Relaxed structures: amorphous SiO2/HfO2 with an oxide layer of 50% Al and 50% Yb

Each slab has the added oxide between SiO2 below and HfO2 above. Learned potentials melted, quenched and relaxed it. DFT then relaxed only its middle, for up to 12 steps.

A slab (Al4Hf24O108Si24Yb4), relaxed in r2SCAN:
164
Lattice="10.5 0 0 0 10.5 0 0 0 29" pbc="T T F"
O 0.8 4.905 5.345
O 2.121 7.28 5.329
O 3.674 9.359 5.635
O 4.831 1.484 5.739
O 0.813 2.128 5.691
O 10.127 7.461 5.7
O 3.021 3.514 5.806
Si 0.868 6.426 5.913
O 6.137 9.443 5.97
Si 1.425 3.586 6.094
O 0.05 10.174 6.104
Si 4.831 10.38 6.213
Si 3.241 7.932 6.301
Si 4.372 2.923 6.495
O 5.405 4.219 6.479
O 4.287 6.705 6.486
O 6.742 6.724 6.722
Si 9.913 8.779 6.654
Si 0.687 0.964 6.841
O 8.355 8.876 6.884
Si 6.857 8.357 6.966
Si 5.452 5.758 7.093
O 1.055 6.288 7.532
O 2.126 0.716 7.583
O 1.073 3.748 7.669
O 2.691 8.242 7.819
O 4.603 10.493 7.805
O 4.023 2.496 8.038
O 10.264 1.556 8.064
O 0.096 8.623 8.116
Si 3.498 0.993 8.436
Si 1.317 7.613 8.422
O 6.269 8.581 8.452
O 5.309 5.519 8.699
Si 0.381 2.865 8.823
O 6.725 3.28 9.251
O 9.57 3.694 9.355
Si 6.012 4.668 9.858
O 3.563 0.709 10.029
O 1.354 2.458 10.036
O 1.388 7.333 9.992
Si 6.586 8.871 9.997
Si 8.132 3.613 10.07
O 8.195 9.012 10.231
O 6.047 10.373 10.382
O 7.502 5.101 10.497
O 4.891 4.572 11.008
O 5.983 7.731 10.979
Si 4.829 0.634 11.069
O 8.226 2.533 11.264
O 5.102 2.104 11.635
Si 1.087 7.58 11.556
Si 1.564 2.341 11.657
Si 8.84 9.192 11.707
O 10.106 8.203 11.824
O 9.361 0.22 11.941
O 2.748 3.378 12.048
Si 4.38 3.497 12.109
O 1.933 0.906 12.229
O 2.148 8.581 12.213
Si 9.211 1.795 12.292
O 0.1 2.642 12.321
O 1.139 6.176 12.373
O 4.488 10.266 12.445
Al 6.525 7.434 12.595
O 7.702 8.749 12.806
Al 2.746 10.048 12.794
O 7.069 6.039 13.483
O 4.845 3.894 13.577
O 8.53 1.87 13.748
O 5.21 7.794 13.84
Hf 0.881 6.051 14.289
O 9.484 5.645 14.444
Yb 5.311 9.954 14.446
O 3.115 10.012 14.575
O 2.687 7.178 14.685
Si 7.963 5.945 14.785
O 6.174 1.401 14.9
Si 7.819 1.221 15.016
Si 4.281 7.129 14.998
O 7.947 10.074 15.154
O 0.395 7.822 15.311
Yb 5.576 3.586 15.439
O 1.423 4.596 15.45
O 7.947 7.308 15.818
O 4.555 5.771 15.852
Hf 2.128 8.881 15.895
O 7.353 4.955 15.958
Hf 9.307 8.902 16.032
O 0.485 10.183 16.056
O 3.763 2.815 16.2
O 4.342 8.277 16.213
O 8.398 1.905 16.33
Al 2.278 3.619 16.545
O 1.716 2.338 17.65
O 2.168 7.527 17.615
O 5.908 2.713 17.691
Hf 7.801 6.175 17.672
O 9.593 7.545 17.742
O 2.464 10.154 17.663
Hf 0.523 0.779 17.803
Hf 4.042 6.369 17.82
O 9.162 10.048 17.765
O 5.793 10.494 17.823
Yb 4.053 1.438 17.856
O 2.476 4.928 17.878
O 9.51 5.043 17.857
Yb 7.585 1.275 18.132
O 5.87 5.562 18.067
Hf 0.657 6.275 18.266
O 9.743 2.03 18.689
O 7.37 7.917 18.839
O 4.264 7.94 19.069
Hf 5.81 3.893 19.293
Hf 2.439 8.984 19.326
Hf 5.833 9.245 19.312
O 3.926 2.892 19.391
Hf 9.241 3.758 19.42
Hf 9.224 8.856 19.359
Al 2.639 4.127 19.584
O 0.662 10.274 19.625
O 7.494 2.78 19.657
O 7.733 5.248 19.726
O 0.656 7.676 19.685
O 0.786 4.827 19.771
O 4.006 5.344 19.798
O 4.029 10.352 19.841
O 7.656 10.257 19.869
O 2.383 3.97 21.43
O 5.88 3.972 21.432
O 9.382 3.967 21.434
O 2.382 9.219 21.446
O 5.881 9.22 21.446
O 9.382 9.216 21.444
O 2.383 1.245 21.633
O 5.885 1.245 21.635
O 9.383 1.239 21.638
O 2.382 6.497 21.631
O 5.888 6.497 21.636
O 9.385 6.495 21.631
Hf 0.634 0.13 21.929
Hf 4.133 0.132 21.929
Hf 7.632 0.13 21.931
Hf 0.633 5.382 21.916
Hf 4.134 5.385 21.916
Hf 7.635 5.383 21.919
Hf 2.384 2.721 23.015
Hf 5.884 2.72 23.016
Hf 9.384 2.716 23.018
Hf 2.384 7.963 23.025
Hf 5.885 7.966 23.027
Hf 9.385 7.963 23.025
O 0.634 1.572 23.448
O 4.134 1.574 23.446
O 0.636 4.011 23.387
O 4.13 4.013 23.387
O 7.629 4.009 23.389
O 0.633 6.817 23.447
O 4.133 6.818 23.445
O 7.639 6.816 23.449
O 0.634 9.258 23.401
O 4.132 9.258 23.401
O 7.629 9.257 23.402
O 7.634 1.571 23.451

A slab (Al4Hf24O108Si24Yb4), relaxed in r2SCAN:
164
Lattice="10.5 0 0 0 10.5 0 0 0 29" pbc="T T F"
O 8.537 1.519 5.383
O 7.627 9.33 5.419
O 7.318 6.586 5.485
O 9.685 7.836 5.615
O 0.241 3.421 5.725
O 8.149 4.062 5.657
O 1.026 5.926 5.889
Si 9.214 2.897 6.042
O 5.529 4.662 6.029
Si 8.112 7.9 6.049
Si 7.677 0.293 6.113
Si 7.079 5.138 6.219
O 2.837 4.144 6.277
O 6.146 0.677 6.547
Si 1.261 4.443 6.527
Si 0.442 7.311 6.467
O 1.574 8.473 6.733
Si 4.309 4.074 6.955
O 4.557 2.524 7.268
O 8.451 0.153 7.531
O 9.367 2.627 7.64
O 7.882 7.853 7.67
O 7.405 5.312 7.811
Si 5.653 1.527 7.866
O 10.353 6.924 7.918
O 3.285 7.091 8.031
O 0.984 4.418 8.146
Si 2.449 8.462 8.117
Si 8.473 1.536 8.4
O 4.376 4.827 8.39
O 7.002 2.208 8.469
O 3.362 9.729 8.465
Si 7.291 6.694 8.659
O 5.745 7.101 8.807
Si 4.351 6.326 8.966
O 5.342 0.588 9.084
Si 0.162 7.476 9.418
O 1.577 8.239 9.462
Si 0.608 4.36 9.718
O 8.848 0.903 9.844
Si 4.093 10.387 9.755
O 9.752 8.735 9.945
O 0.794 0.584 10.12
O 7.937 6.566 10.135
O 1.718 3.276 10.233
O 0.505 6.024 10.291
O 3.268 1.117 10.416
O 9.741 3.751 10.367
O 3.894 6.312 10.504
Si 9.881 10.327 10.505
Si 1.809 1.707 10.703
O 4.61 9.306 10.77
Si 7.775 6.225 11.739
Si 9.201 3.633 11.933
Yb 4.612 7.652 11.854
O 7.895 4.625 11.951
O 9.689 10.174 12.076
O 1.572 1.803 12.299
O 9.101 7.007 12.408
O 6.459 6.766 12.499
O 8.952 2.179 12.555
Yb 1 6.749 12.676
O 2.727 8.347 12.826
O 10.305 4.399 12.916
Al 8.994 0.554 13.433
O 3.78 2.698 13.548
O 4.981 9.575 13.561
Si 2.357 1.899 13.673
O 8.053 9.155 13.799
O 2.195 5.721 13.887
Si 8.945 7.792 13.884
Si 3.423 9.357 13.909
O 2.526 0.271 14.116
O 0.042 8.061 14.183
O 7.273 0.808 14.523
Al 10.277 3.607 14.512
Al 6.492 9.612 14.524
O 1.429 2.827 14.667
O 6.273 3.246 14.755
O 10.054 0.477 14.86
Si 4.671 3 14.903
O 8.293 6.764 14.903
O 8.792 3.011 15.054
Si 7.442 2.246 15.332
O 3.175 8.605 15.343
Yb 6.377 6.208 15.405
Yb 0.958 9.639 15.432
O 4.238 4.481 15.516
Hf 2.097 4.821 15.572
O 4.384 1.652 15.711
O 5.938 8.342 15.663
O 0.105 4.817 15.802
O 7.522 1.94 16.948
O 7.4 5.337 16.972
O 2.598 6.06 17.042
Hf 4.267 8.546 17.074
O 2.597 3.324 17.248
O 2.852 10.268 17.202
O 5.143 6.568 17.399
O 0.173 6.99 17.375
O 0.246 9.893 17.421
O 5.364 10.185 17.456
Hf 9.403 5.24 17.575
Hf 4.142 1.375 17.681
O 10.179 2.995 17.694
O 5.251 3.121 17.667
Hf 9.39 1.119 17.798
Hf 4.11 4.774 17.86
O 8.396 9.656 17.949
Al 9.682 8.366 18.087
O 8.552 7.072 18.511
O 2.888 8.251 18.699
Hf 6.757 6.389 18.835
Hf 1.618 6.611 18.842
Hf 6.878 3.023 18.899
Hf 1.393 3.119 18.876
Hf 1.721 10.074 18.901
Hf 6.744 10.142 18.947
O 2.695 1.442 19.1
O 8.116 4.54 19.106
O 0.258 4.982 19.218
O 0.261 1.165 19.344
O 8.066 1.355 19.258
O 2.755 4.856 19.301
O 5.905 8.297 19.284
O 5.497 1.291 19.377
O 5.527 4.818 19.406
O 0.355 8.397 19.458
O 1.467 3.054 21.033
O 6.715 3.059 21.012
O 1.466 6.559 21.036
O 6.713 6.563 21.015
O 1.467 10.061 21.035
O 6.712 10.07 21.011
O 4.185 3.061 21.216
O 9.44 3.056 21.221
O 4.183 6.563 21.213
O 9.44 6.56 21.223
O 4.183 10.062 21.214
O 9.439 10.059 21.218
Hf 0.057 1.308 21.515
Hf 5.303 1.312 21.495
Hf 0.055 4.808 21.518
Hf 5.301 4.812 21.496
Hf 0.056 8.31 21.517
Hf 5.3 8.314 21.494
Hf 2.722 3.058 22.615
Hf 7.963 3.057 22.601
Hf 2.722 6.56 22.616
Hf 7.963 6.561 22.602
Hf 2.722 10.06 22.616
Hf 7.963 10.061 22.6
O 1.427 1.312 22.992
O 3.871 1.309 23.033
O 6.67 1.317 22.972
O 9.113 1.307 23.034
O 1.425 4.809 22.992
O 3.869 4.812 23.03
O 6.67 4.814 22.969
O 9.109 4.807 23.033
O 1.426 8.312 22.992
O 3.87 8.31 23.032
O 6.67 8.319 22.965
O 9.11 8.311 23.035

A slab (Al4Hf24O108Si24Yb4), relaxed in r2SCAN:
164
Lattice="10.5 0 0 0 10.5 0 0 0 29" pbc="T T F"
O 0.289 7.352 5.443
O 8.168 8.371 5.442
O 7.539 0.433 5.602
O 2.95 8.216 5.648
O 5.524 9.154 5.573
O 8.546 5.795 5.651
O 7.878 3.098 5.977
Si 9.219 7.242 5.976
Si 7.068 9.426 6.044
O 3.415 0.221 6.304
O 10.325 4.081 6.348
Si 4.06 9.236 6.303
O 9.895 1.526 6.371
Si 1.636 7.568 6.37
Si 8.265 1.59 6.479
O 1.94 2.366 6.497
Si 8.732 4.411 6.47
Si 0.412 2.685 6.913
O 2.099 6.208 7.143
Si 2.875 1.327 7.348
O 9.375 7.399 7.594
O 1.203 8.597 7.56
O 7.112 9.356 7.676
O 4.313 8.902 7.854
O 4.19 2.051 7.994
O 8.316 4.594 8.014
O 7.849 1.303 8.058
O 9.588 9.929 8.307
Si 10.303 8.498 8.357
O 1.874 0.763 8.538
O 0.317 2.795 8.542
O 5.764 4.244 8.543
O 3.12 4.274 8.568
Si 2.657 5.803 8.617
Si 8.041 10.284 8.643
Si 4.426 3.384 8.896
Si 7.207 4.576 9.139
O 3.954 6.67 9.073
Si 0.846 1.58 9.435
Si 4.108 8.259 9.354
O 1.573 6.14 9.771
O 7.18 5.985 9.872
O 0.055 8.212 9.895
O 7.62 3.313 10.067
O 2.683 8.578 10.093
O 7.574 10.11 10.178
O 5.345 8.736 10.262
O 4.538 2.948 10.444
Si 1.424 7.606 10.545
O 0.566 1.405 10.942
Si 6.642 9.145 11.177
Si 7.031 6.292 11.495
O 7.543 7.843 11.544
Si 7.83 3.413 11.645
O 5.496 6.178 11.891
Si 4.851 2.585 12.011
O 9.116 2.623 12.144
O 7.939 4.977 12.052
O 1.2 7.51 12.081
O 4.376 1.062 12.209
O 6.54 2.679 12.371
Si 10.352 1.645 12.505
O 6.205 9.849 12.575
O 4.267 3.629 13.033
O 9.883 0.263 13.108
Si 4.927 0.063 13.401
O 0.846 2.483 13.44
Yb 4.641 5.538 13.603
Al 1.166 6.873 13.663
O 10.195 5.928 13.836
O 3.833 9.433 13.775
O 7.408 6.405 13.975
O 2.846 6.488 13.953
O 5.458 1.054 14.618
Si 8.775 5.737 14.55
Yb 7.099 2.592 14.726
O 3.01 2.043 14.827
Al 9.699 0.278 14.887
Si 1.442 2.192 14.976
O 1.185 7.995 15.084
Hf 3.554 8.063 15.215
O 8.43 4.33 15.327
O 0.847 0.727 15.42
O 8.548 1.447 15.355
O 4.95 6.647 15.362
Yb 6.813 7.584 15.675
O 9.053 9.309 15.652
O 5.328 9.108 15.814
Al 4.266 2.026 15.945
Al 10.167 7.953 15.931
O 1.144 3.433 16.007
O 8.94 6.674 15.958
O 5.578 3.283 16.08
O 3.3 8.454 17.224
O 3.844 0.708 17.28
O 3.499 3.177 17.377
Hf 8.744 4.831 17.446
O 6.791 5.945 17.38
O 0.19 5.842 17.513
O 6.929 0.525 17.637
O 3.428 5.645 17.632
O 7.115 8.54 17.59
O 10.436 8.498 17.557
Hf 1.687 4.392 17.7
Hf 5.289 9.72 17.688
Yb 1.677 9.838 17.706
O 10.367 0.526 17.755
Hf 5.231 4.465 17.794
Hf 8.71 9.845 17.934
O 7.339 3.529 18.126
O 10.002 3.475 18.195
Hf 3.507 1.903 19.033
Hf 3.393 7.131 19.029
Hf 0.086 1.879 19.139
Hf 6.838 1.874 19.112
Hf 0.055 7.147 19.11
Hf 6.955 7.158 19.092
O 5.131 8.278 19.105
O 1.795 3.054 19.206
O 5.153 3.089 19.265
O 8.688 5.86 19.346
O 1.751 8.311 19.271
O 8.767 8.447 19.41
O 1.845 0.583 19.474
O 5.174 0.556 19.538
O 8.666 0.858 19.545
O 5.292 5.793 19.526
O 1.701 5.787 19.566
O 3.473 1.738 21.191
O 6.969 1.735 21.19
O 10.473 1.733 21.19
O 3.465 6.987 21.186
O 6.972 6.984 21.188
O 10.474 6.984 21.188
O 3.471 4.46 21.381
O 6.972 4.459 21.381
O 10.472 4.455 21.377
O 3.472 9.712 21.382
O 6.972 9.708 21.38
O 10.472 9.708 21.379
Hf 1.723 0.328 21.673
Hf 5.223 0.329 21.674
Hf 8.722 0.326 21.672
Hf 1.721 5.578 21.67
Hf 5.221 5.576 21.669
Hf 8.723 5.575 21.67
Hf 3.471 2.993 22.774
Hf 6.971 2.991 22.773
Hf 10.472 2.991 22.772
Hf 3.47 8.241 22.77
Hf 6.971 8.241 22.769
Hf 10.472 8.24 22.771
O 1.722 1.7 23.145
O 5.223 1.701 23.146
O 8.721 1.699 23.142
O 1.721 6.949 23.143
O 8.723 6.949 23.14
O 5.218 6.951 23.137
O 1.719 4.142 23.199
O 5.221 4.143 23.199
O 8.723 4.142 23.2
O 1.72 9.392 23.2
O 5.222 9.391 23.199
O 8.721 9.39 23.199

A slab (Al4Hf24O108Si24Yb4), relaxed in r2SCAN:
164
Lattice="10.5 0 0 0 10.5 0 0 0 29" pbc="T T F"
O 8.62 4.161 5.293
O 5.714 4.137 5.485
O 0.747 5.16 5.45
O 2.702 7.331 5.578
O 5.277 7.773 5.764
O 3.892 2.138 5.912
O 7.341 6.293 5.902
Si 7.195 4.681 5.963
Si 10.064 4.243 6.112
O 3.81 9.864 6.09
O 3.202 4.806 6.201
Si 2.022 5.938 6.167
Si 4.367 3.67 6.335
Si 3.845 8.242 6.332
O 0.061 2.708 6.461
Si 6.628 7.547 6.618
O 7.486 8.92 6.55
O 9.301 0.423 6.731
Si 3.911 0.792 6.87
Si 8.727 9.537 7.382
O 7.202 4.192 7.501
O 1.394 6.51 7.55
O 9.757 8.275 7.464
Si 9.943 1.676 7.585
O 9.688 4.899 7.563
O 2.667 0.768 7.881
O 5.21 1.019 7.866
O 4.679 3.568 7.925
O 3.847 7.892 7.936
O 6.277 7.185 8.185
Si 0.535 7.675 8.27
Si 8.517 4.153 8.421
O 8.979 2.593 8.537
O 1.433 8.998 8.514
O 0.371 0.977 8.717
O 8.257 10.079 8.832
Si 1.675 0.043 8.918
Si 5.148 2.332 8.853
Si 4.896 7.31 9.043
O 10.493 7.02 9.617
O 7.943 4.99 9.665
O 5.117 5.746 9.667
O 6.216 3.126 9.805
O 3.92 2.039 9.873
Si 6.342 4.752 10.052
O 4.787 8.244 10.3
O 2.227 10.451 10.42
Si 8.14 10.35 10.5
O 1.438 2.826 10.85
O 8.134 1.431 10.994
O 6.639 9.892 10.97
Si 3.026 2.675 11.085
Si 0.001 6.699 11.188
O 9.376 9.701 11.363
O 3.734 4.011 11.609
O 0.77 5.386 11.596
O 8.927 6.462 11.599
Si 5.422 8.989 11.592
O 6.64 4.906 11.689
Si 2.706 0.041 11.967
O 0.655 7.949 11.958
O 9.056 3.735 12.081
Al 0.625 3.764 12.065
O 4.075 9.679 12.22
O 3.197 1.554 12.296
Si 8.196 5.203 12.259
Si 8.361 2.177 12.418
O 6.113 7.998 12.646
Si 10.456 9.278 12.573
O 1.311 10.257 12.82
Yb 5.148 3.842 13.042
O 9.495 1.448 13.253
O 6.998 2.487 13.301
O 1.088 3.409 13.692
O 7.929 5.54 13.785
O 9.787 8.927 13.985
O 5.339 5.449 14.402
Hf 6.396 7.124 14.375
Hf 0.247 1.778 14.801
O 4.745 2.861 14.922
Al 6.467 2.325 15.102
O 4.966 8.026 15.333
O 9.812 3.215 15.632
Yb 1.43 4.509 15.634
O 7.896 7.443 15.665
O 6.933 0.829 15.78
Yb 8.574 4.941 15.81
O 10.145 0.212 15.92
Al 4.955 4.424 15.896
O 6.766 3.825 15.966
O 3.33 5.371 16.046
Hf 9.494 8.697 15.994
O 3.706 10.303 16.024
O 1.87 2.274 16.081
O 10.443 6.048 16.101
Si 4.301 8.892 16.487
Hf 3.096 1.248 17.232
O 0.321 8.302 17.418
O 3.285 8.066 17.482
Hf 6.831 0.413 17.648
O 5.522 9.289 17.553
O 4.775 4.367 17.678
O 8.472 9.583 17.694
O 1.531 4.647 17.799
O 8.882 4.748 17.87
O 1.713 0.093 18.005
Yb 10.086 0.604 18.04
O 5.217 1.588 18.093
Hf 3.333 5.944 18.055
Hf 10.375 6.191 18.203
O 8.109 1.716 18.446
O 3.033 2.253 19.004
O 4.923 6.717 19.021
O 8.96 7.194 19.047
O 1.699 6.839 19.06
Hf 1.602 8.831 19.06
O 10.484 2.316 19.162
Hf 4.951 3.269 19.276
Hf 8.667 3.458 19.309
Hf 1.529 3.488 19.427
Hf 5.075 8.548 19.411
Al 8.604 8.792 19.524
O 6.779 4.04 19.803
O 3.359 4.623 19.838
O 3.388 9.528 19.834
O 6.916 9.544 19.789
O 10.243 9.682 19.773
O 10.357 4.747 19.902
O 1.584 3.309 21.477
O 5.082 3.314 21.475
O 8.591 3.309 21.477
O 1.587 8.558 21.485
O 5.086 8.562 21.483
O 8.595 8.557 21.486
O 1.583 0.586 21.68
O 5.084 0.588 21.675
O 8.587 0.584 21.679
O 1.585 5.836 21.678
O 5.087 5.84 21.67
O 8.588 5.837 21.675
Hf 3.336 4.726 21.959
Hf 6.836 4.727 21.958
Hf 10.336 4.724 21.963
Hf 3.333 9.974 21.968
Hf 6.834 9.975 21.967
Hf 10.336 9.972 21.971
Hf 1.584 2.063 23.065
Hf 5.083 2.064 23.059
Hf 8.585 2.061 23.063
Hf 1.587 7.309 23.069
Hf 5.088 7.31 23.065
Hf 8.589 7.308 23.068
O 3.333 3.359 23.434
O 6.833 3.357 23.429
O 10.334 3.357 23.439
O 3.335 8.606 23.441
O 6.838 8.606 23.439
O 10.339 8.604 23.448
O 3.335 0.918 23.49
O 6.832 0.917 23.488
O 10.333 0.915 23.493
O 3.34 6.163 23.487
O 6.837 6.164 23.486
O 10.336 6.162 23.491

A slab (Al4Hf24O108Si24Yb4), relaxed in r2SCAN:
164
Lattice="10.5 0 0 0 10.5 0 0 0 29" pbc="T T F"
O 6.755 5.609 5.444
O 3.919 6.022 5.434
O 10.026 8.776 5.45
O 9.316 6.219 5.451
O 8.464 3.611 5.618
O 1.366 6.71 5.616
O 8.96 0.891 5.832
Si 8.218 5.173 6.017
Si 10.4 7.28 6.018
O 2.693 2.35 6.13
Si 5.292 5.45 6.117
O 5.055 3.831 6.185
O 0.951 0.298 6.298
Si 9.948 10.167 6.3
Si 8.991 2.382 6.537
Si 2.692 6.386 6.468
O 4.995 1.237 6.825
Si 4.161 2.634 6.802
O 0.071 2.704 6.809
Si 1.38 1.749 6.896
O 3.12 7.67 7.362
O 5.299 9.043 7.436
O 5.401 6.365 7.484
O 2.547 5.173 7.561
O 8.339 5.241 7.636
O 10.437 7.407 7.649
O 9.418 9.768 7.798
O 8.08 2.36 7.891
Si 5.199 0.071 7.951
Si 4.609 7.704 8.019
O 3.86 3.095 8.324
O 1.715 1.569 8.459
Si 9.597 8.398 8.648
O 6.625 0.3 8.659
O 3.906 0.121 8.929
Si 3.162 4.442 8.889
O 8.208 7.57 8.918
Si 7.297 1.737 9.131
Si 8.342 5.941 9.077
Si 3.021 1.407 9.362
O 6.198 2.87 9.503
O 4.492 4.961 9.643
O 4.555 7.722 9.605
O 7.043 5.373 9.869
O 2.022 4.289 10.002
O 9.597 5.585 10.041
O 10.24 8.72 10.11
O 8.417 1.422 10.248
Si 5.889 4.306 10.294
O 3.2 1.665 10.877
O 2.656 6.611 11.116
Si 3.883 7.69 11.089
O 6.293 0.634 11.39
O 3.436 9.197 11.408
Si 2.168 5.104 11.453
Si 7.891 0.742 11.635
Si 9.636 5.64 11.677
Si 9.817 8.806 11.735
O 5.686 3.993 11.819
O 8.453 9.736 11.796
Hf 4.469 0.32 11.938
O 0.643 5.13 12.099
O 9.482 7.203 12.139
O 5.031 7.253 12.167
O 8.669 4.529 12.352
O 2.913 4.289 12.589
O 0.329 9.51 12.747
O 8.336 1.793 12.807
Si 8.286 3.339 13.45
O 5.217 9.587 13.431
O 4.494 1.45 13.505
Si 5.175 7.953 13.635
Yb 4.859 3.539 13.742
Yb 1.31 3.884 14.14
O 6.961 3.56 14.304
O 6.595 7.609 14.349
O 9.525 3.355 14.548
O 3.911 7.551 14.531
O 8.953 8.799 14.716
Yb 0.107 10.365 14.731
Al 5.068 0.302 14.901
O 1.243 1.7 14.954
O 3.126 3.542 14.989
O 0.96 5.751 15.24
Si 7.445 8.6 15.337
O 3.485 10.215 15.411
O 1.158 8.754 15.547
O 8.678 5.758 15.618
Hf 10.025 7.105 15.553
Al 2.95 8.527 15.582
O 6.496 9.911 15.669
O 5.05 1.885 15.875
Al 8.875 4.081 16.075
Hf 2.853 1.865 16.152
O 7.791 8.091 16.835
O 2.781 7.747 17.199
O 10.112 10.306 17.204
O 10.235 4.152 17.261
O 7.929 3.248 17.367
O 2.604 3.445 17.443
Yb 1.486 5.334 17.407
O 10.478 7.266 17.488
O 2.211 0.414 17.59
Hf 6.154 2.155 17.588
O 5.407 4.131 17.636
O 5.007 0.286 17.768
O 5.489 7.279 17.764
Hf 1.231 9.14 17.819
Hf 6.416 9.272 17.993
O 7.488 0.652 18.094
Al 6.158 5.657 18.195
O 7.87 5.683 18.715
Hf 9.207 0.215 18.957
Hf 9.226 3.924 18.968
O 2.782 5.637 19.027
Hf 3.798 3.786 19.102
Hf 9.122 7.278 19.082
Hf 3.862 7.371 19.064
Hf 3.587 0.354 19.184
O 7.945 8.927 19.267
O 9.906 2.078 19.418
O 2.598 9.033 19.354
O 5.385 2.252 19.453
O 10.355 5.561 19.531
O 10.462 9.037 19.487
O 2.84 2.107 19.599
O 5.167 9.051 19.593
O 5.189 5.623 19.658
O 4.016 0.329 21.192
O 9.266 0.334 21.19
O 4.019 3.829 21.193
O 9.269 3.835 21.192
O 4.021 7.334 21.195
O 9.273 7.327 21.193
O 1.291 0.328 21.386
O 6.54 0.33 21.389
O 1.294 3.829 21.388
O 6.544 3.83 21.387
O 1.299 7.328 21.387
O 6.546 7.327 21.388
Hf 0.177 2.079 21.673
Hf 5.426 2.08 21.676
Hf 0.179 5.58 21.677
Hf 5.43 5.579 21.677
Hf 0.179 9.077 21.673
Hf 5.427 9.078 21.677
Hf 2.762 0.327 22.775
Hf 8.011 0.329 22.774
Hf 2.762 3.826 22.776
Hf 8.014 3.829 22.776
Hf 2.765 7.328 22.778
Hf 8.016 7.328 22.777
O 4.053 2.078 23.145
O 9.304 2.082 23.142
O 4.056 5.576 23.146
O 9.307 5.579 23.148
O 9.306 9.081 23.141
O 1.613 2.076 23.203
O 6.863 2.081 23.204
O 1.615 5.579 23.206
O 6.867 5.579 23.206
O 1.614 9.077 23.202
O 4.056 9.08 23.15
O 6.865 9.078 23.203

A slab (Al4Hf24O108Si24Yb4), relaxed in r2SCAN:
164
Lattice="10.5 0 0 0 10.5 0 0 0 29" pbc="T T F"
O 9.346 1.275 5.543
O 10.116 6.56 5.528
O 10.09 9.16 5.458
O 9.196 4.045 5.674
O 2.081 8.043 5.768
Si 0.441 7.893 6.04
O 7.469 5.895 6.208
Si 9.2 10.285 6.234
Si 9.087 5.543 6.319
O 7.614 9.796 6.331
O 4.703 9.292 6.358
O 5.853 1.203 6.525
Si 9.341 2.633 6.463
O 4.55 5.86 6.515
Si 3.198 8.731 6.84
Si 6.062 10.117 6.87
O 5.995 3.833 6.986
Si 6.083 5.442 6.982
O 8.076 2.392 7.443
O 0.166 2.857 7.365
O 2.293 9.936 7.434
Si 6.465 2.39 7.468
O 10.027 10.475 7.639
Si 3.392 6.002 7.716
O 0.282 7.858 7.681
O 1.754 5.787 7.783
O 9.614 5.577 7.896
O 3.493 7.612 7.993
Si 1.002 10.329 8.334
O 6.267 6.156 8.425
Si 0.398 6.431 8.492
O 6.15 9.936 8.486
O 3.85 4.76 8.686
O 1.461 1.271 8.915
Si 0.568 2.601 8.907
O 6.029 2.026 8.985
O 1.434 3.79 9.531
Si 6.205 0.555 9.647
O 9.694 2.358 9.72
O 0.885 9.464 9.726
Si 7.001 5.957 9.852
Si 2.933 4.209 10.007
O 8.448 6.638 10.036
O 0.378 6.624 10.054
O 7.14 4.351 10.232
O 7.671 0.585 10.354
O 3.694 2.898 10.525
O 4.929 0.405 10.607
Si 8.957 1.444 10.811
O 6.095 6.524 11.085
Si 9.619 6.693 11.242
O 2.612 5.247 11.264
Si 0.463 9.594 11.273
O 10.014 0.432 11.447
Si 4.403 1.736 11.41
Si 7.022 3.494 11.581
O 5.869 2.434 11.754
O 10.132 8.233 11.79
O 8.439 2.671 11.855
O 10.364 5.311 11.999
Si 1.473 5.336 12.473
O 8.386 6.642 12.515
O 1.543 9.682 12.457
O 3.457 1.255 12.567
Si 6.8 6.456 12.55
O 6.754 4.64 12.855
O 1.549 3.868 13.259
O 1.468 6.536 13.578
O 5.945 7.277 13.567
Al 2.775 10.479 13.679
Yb 9.745 3.583 13.759
O 4.654 3.333 13.86
O 4.085 9.299 13.946
Hf 0.151 8.689 14.078
O 9.162 9.835 14.079
Al 2.937 3.105 14.218
Si 6.158 3.672 14.274
O 7.407 2.672 14.385
Si 5.002 8.177 14.624
O 2.397 1.545 14.746
O 1.508 9.855 14.912
O 10.13 2.083 15.125
O 4.142 6.968 15.326
Yb 8.378 0.745 15.47
O 10.003 4.644 15.452
O 6.028 4.667 15.538
O 2.927 4.335 15.581
Al 0.995 0.933 15.727
O 6.088 8.824 15.652
Yb 1.178 5.963 15.758
O 10.329 7.769 15.837
Al 4.393 5.352 15.862
O 10.119 0.112 16.566
O 1.39 1.957 17.203
O 8.089 2.227 17.152
Hf 9.856 3.344 17.155
O 2.103 6.942 17.391
O 7.924 10.182 17.381
O 4.595 2.356 17.518
O 1.056 4.56 17.607
O 4.47 4.899 17.556
Hf 9.746 8.883 17.582
Hf 6.303 8.969 17.636
O 4.498 10.062 17.622
Yb 6.45 3.623 17.746
O 8.409 4.703 17.66
Hf 2.867 3.358 17.823
O 7.861 7.696 18.03
O 1.264 9.531 17.956
O 4.954 7.574 18.129
Hf 3.041 8.63 18.19
O 10.179 7.267 18.802
O 9.944 2.093 18.927
Hf 1.087 0.785 19.032
Hf 8.162 1.003 19.011
Hf 4.657 0.975 19.082
Hf 1.227 6.044 19.109
Hf 8.435 6.062 19.093
Hf 4.505 6.035 19.218
O 2.796 2.016 19.299
O 6.472 2.103 19.27
O 2.914 4.689 19.524
O 6.426 5.152 19.456
O 6.393 10.044 19.503
O 9.765 10.075 19.469
O 10.009 4.913 19.679
O 2.891 7.297 19.692
O 2.992 10.075 19.652
O 4.681 0.746 21.225
O 1.17 0.751 21.221
O 8.181 0.75 21.223
O 1.165 5.998 21.218
O 4.681 5.995 21.22
O 8.169 6.001 21.221
O 1.17 3.475 21.412
O 4.673 3.469 21.409
O 8.171 3.474 21.414
O 1.176 8.725 21.407
O 4.678 8.722 21.413
O 8.177 8.723 21.418
Hf 2.922 4.588 21.699
Hf 6.422 4.592 21.704
Hf 9.92 4.593 21.702
Hf 2.927 9.841 21.704
Hf 6.429 9.841 21.707
Hf 9.926 9.845 21.705
Hf 1.171 2.008 22.803
Hf 4.674 2.007 22.804
Hf 8.174 2.007 22.804
Hf 1.173 7.258 22.798
Hf 4.675 7.255 22.801
Hf 8.175 7.255 22.805
O 2.924 0.716 23.172
O 6.43 0.717 23.176
O 9.927 0.717 23.178
O 2.922 3.157 23.229
O 6.419 3.158 23.233
O 9.921 3.159 23.231
O 2.923 5.965 23.163
O 6.424 5.966 23.177
O 9.92 5.967 23.174
O 2.924 8.405 23.23
O 6.424 8.407 23.235
O 9.929 8.408 23.231
